Relaxed point defects in V2Ni7 (C2/m)

Each is one defect in a periodic cell, named by the atoms that it adds and removes. Nearby atoms may have rearranged, and its site needn't be the most stable one. Unless it was free, the lattice is the bulk crystal's, which may come from another functional.

One V vacancy (Ni56V15, net moment 5.4 μB), relaxed in r2SCAN:
71
Lattice="-5.4612 3.486 -7.0447 3.9646 8.715 0.003 6.4326 1.743 -7.0357" pbc="T T T"
V 1.757 6.97 -12.483
V 5.718 12.216 -12.476
Ni 0.16 5.236 -11.75
Ni 4.126 10.467 -11.742
Ni 2.514 12.206 -10.955
Ni 2.529 5.236 -10.942
Ni 2.537 8.7 -10.944
Ni 0.913 6.975 -10.155
Ni 4.889 8.718 -10.174
Ni 0.922 10.451 -10.172
Ni 4.883 12.209 -10.151
Ni 3.29 3.493 -9.371
Ni -0.688 5.227 -9.36
Ni 3.285 6.972 -9.365
Ni -0.689 8.71 -9.367
Ni 3.284 10.465 -9.361
V 1.669 5.227 -8.628
V -2.265 6.934 -8.597
V 5.645 6.968 -8.637
V 1.693 8.755 -8.601
V 5.637 10.467 -8.623
V 1.688 12.2 -8.625
Ni 0.105 3.486 -7.776
Ni -3.871 5.227 -7.811
Ni 4.064 5.227 -7.823
Ni 0.092 6.977 -7.794
Ni 8.025 6.971 -7.802
Ni 4.055 8.714 -7.802
Ni 8.02 10.449 -7.816
Ni 0.085 10.473 -7.816
Ni 2.46 3.482 -7.03
Ni -1.484 5.195 -6.997
Ni 6.438 5.225 -7.041
Ni 2.455 6.969 -7.029
Ni -1.497 8.726 -7.038
Ni 6.423 8.71 -7.039
Ni 2.478 10.497 -7
Ni -3.097 3.489 -6.26
Ni 4.845 3.484 -6.28
Ni 0.881 5.215 -6.276
Ni -3.082 6.971 -6.268
Ni 4.845 6.959 -6.278
Ni 0.881 8.731 -6.271
Ni 8.807 8.722 -6.266
Ni 4.847 10.465 -6.277
V 3.254 5.222 -5.451
V -0.708 6.989 -5.455
V 3.257 8.702 -5.455
V 3.251 1.742 -5.446
V 7.225 6.969 -5.441
Ni 1.604 3.484 -4.717
Ni -2.302 5.214 -4.701
Ni 5.626 5.222 -4.708
Ni 1.643 6.965 -4.706
Ni 5.613 8.713 -4.709
Ni 1.664 10.483 -4.704
Ni 0.048 1.766 -3.939
Ni 3.991 3.484 -3.916
Ni 0.047 5.205 -3.932
Ni 4.013 6.959 -3.916
Ni 0.069 8.738 -3.911
Ni -1.533 3.488 -3.186
Ni 2.412 1.749 -3.134
Ni 2.415 5.214 -3.131
Ni 2.414 8.718 -3.143
Ni 0.808 6.952 -2.358
Ni 4.769 8.734 -2.363
Ni 0.813 3.485 -2.347
V -0.788 1.744 -1.606
V 3.178 6.971 -1.601
Ni 3.969 8.719 -0.013

One Ni vacancy (Ni55V16), relaxed in r2SCAN:
71
Lattice="-5.4612 3.486 -7.0447 3.9646 8.715 0.003 6.4326 1.743 -7.0357" pbc="T T T"
V 1.741 6.927 -12.517
V 5.704 12.242 -12.518
Ni 0.164 5.23 -11.764
Ni 4.124 10.462 -11.759
Ni 2.522 5.227 -10.963
Ni 2.519 8.698 -10.971
Ni 2.525 12.201 -10.958
Ni 0.921 6.968 -10.17
Ni 4.884 8.718 -10.168
Ni 0.916 10.453 -10.168
Ni 4.886 12.205 -10.168
Ni 4.889 5.212 -10.144
Ni 3.281 3.484 -9.364
Ni -0.69 5.229 -9.371
Ni 3.28 6.968 -9.367
Ni -0.689 8.718 -9.365
Ni 7.242 8.727 -9.365
Ni 3.279 10.454 -9.377
V 1.681 5.228 -8.637
V -2.289 6.971 -8.637
V 5.647 6.97 -8.631
V 1.679 8.717 -8.642
V 5.649 10.46 -8.637
V 1.67 12.198 -8.636
Ni 0.092 3.484 -7.808
Ni -3.889 5.202 -7.802
Ni 4.061 5.223 -7.794
Ni 0.088 6.973 -7.808
Ni 8.02 6.98 -7.793
Ni 4.058 8.715 -7.804
Ni 0.074 10.481 -7.804
Ni 8.032 10.461 -7.791
Ni 2.468 3.487 -7.034
Ni -1.495 5.225 -7.043
Ni 6.437 5.216 -7.034
Ni 2.468 6.972 -7.039
Ni -1.501 8.728 -7.044
Ni 6.431 8.719 -7.034
Ni 2.468 10.457 -7.043
Ni -3.096 3.483 -6.287
Ni 4.862 3.463 -6.274
Ni 0.878 5.229 -6.273
Ni -3.084 6.964 -6.285
Ni 4.848 6.971 -6.27
Ni 0.875 8.721 -6.284
Ni 8.825 8.742 -6.275
Ni 4.844 10.46 -6.27
V 3.266 1.746 -5.441
V -0.713 3.484 -5.44
V 3.257 5.227 -5.436
V -0.711 6.974 -5.446
V 7.225 6.973 -5.441
V 3.255 8.716 -5.44
Ni 1.657 3.49 -4.7
Ni -2.306 5.217 -4.712
Ni 5.625 5.226 -4.712
Ni 1.656 6.976 -4.71
Ni 5.626 8.715 -4.706
Ni 1.655 10.46 -4.713
Ni 0.05 1.739 -3.909
Ni 4.02 3.49 -3.909
Ni 0.052 5.226 -3.91
Ni 4.015 6.976 -3.907
Ni 0.047 8.732 -3.933
Ni 2.411 1.743 -3.12
Ni 2.417 5.246 -3.107
Ni 2.414 8.717 -3.114
Ni 0.812 3.482 -2.319
Ni 4.772 8.714 -2.313
V -0.768 1.702 -1.56
V 3.195 7.017 -1.56
